Relaxed crystal structures

Ta24Mo24C24F (P2/m), no spin, relaxed in r2SCAN:
{"group": "P2/m", "cell": {"a": 10.914, "b": 9.256, "c": 10.746, "beta": 118.55}, "sites": [["F", "1b", 0, 0.5, 0], ["Ta", "2m", 0.1179, 0, 0.1479], ["Ta", "2m", 0.1186, 0, 0.648], ["Ta", "4o", 0.1249, 0.3279, 0.1546], ["Ta", "4o", 0.1193, 0.3332, 0.6463], ["Ta", "2n", 0.617, 0.5, 0.1488], ["Ta", "2n", 0.6151, 0.5, 0.6455], ["Ta", "4o", 0.6185, 0.1665, 0.1479], ["Ta", "4o", 0.6169, 0.1654, 0.6465], ["Mo", "2m", 0.3668, 0, 0.0975], ["Mo", "2m", 0.3678, 0, 0.5984], ["Mo", "4o", 0.37, 0.3325, 0.0986], ["Mo", "4o", 0.3676, 0.3329, 0.5972], ["Mo", "2n", 0.8592, 0.5, 0.1039], ["Mo", "2n", 0.8679, 0.5, 0.5995], ["Mo", "4o", 0.8675, 0.1667, 0.0978], ["Mo", "4o", 0.8687, 0.1664, 0.5991], ["C", "2m", 0.2522, 0, 0.3738], ["C", "2m", 0.2522, 0, 0.8729], ["C", "4o", 0.2543, 0.3326, 0.3748], ["C", "4o", 0.2546, 0.3323, 0.8728], ["C", "2n", 0.7513, 0.5, 0.3738], ["C", "2n", 0.7452, 0.5, 0.8709], ["C", "4o", 0.752, 0.1662, 0.3738], ["C", "4o", 0.7506, 0.1664, 0.8719]]}

TaMoC (C2/m), relaxed in LDA:
{"group": "C2/m", "cell": {"a": 10.753, "b": 3.049, "c": 5.302, "beta": 118.67}, "sites": [["Ta", "4i", 0.1189, 0, 0.2939], ["Mo", "4i", 0.3688, 0, 0.1984], ["C", "4i", 0.2512, 0, 0.747]]}
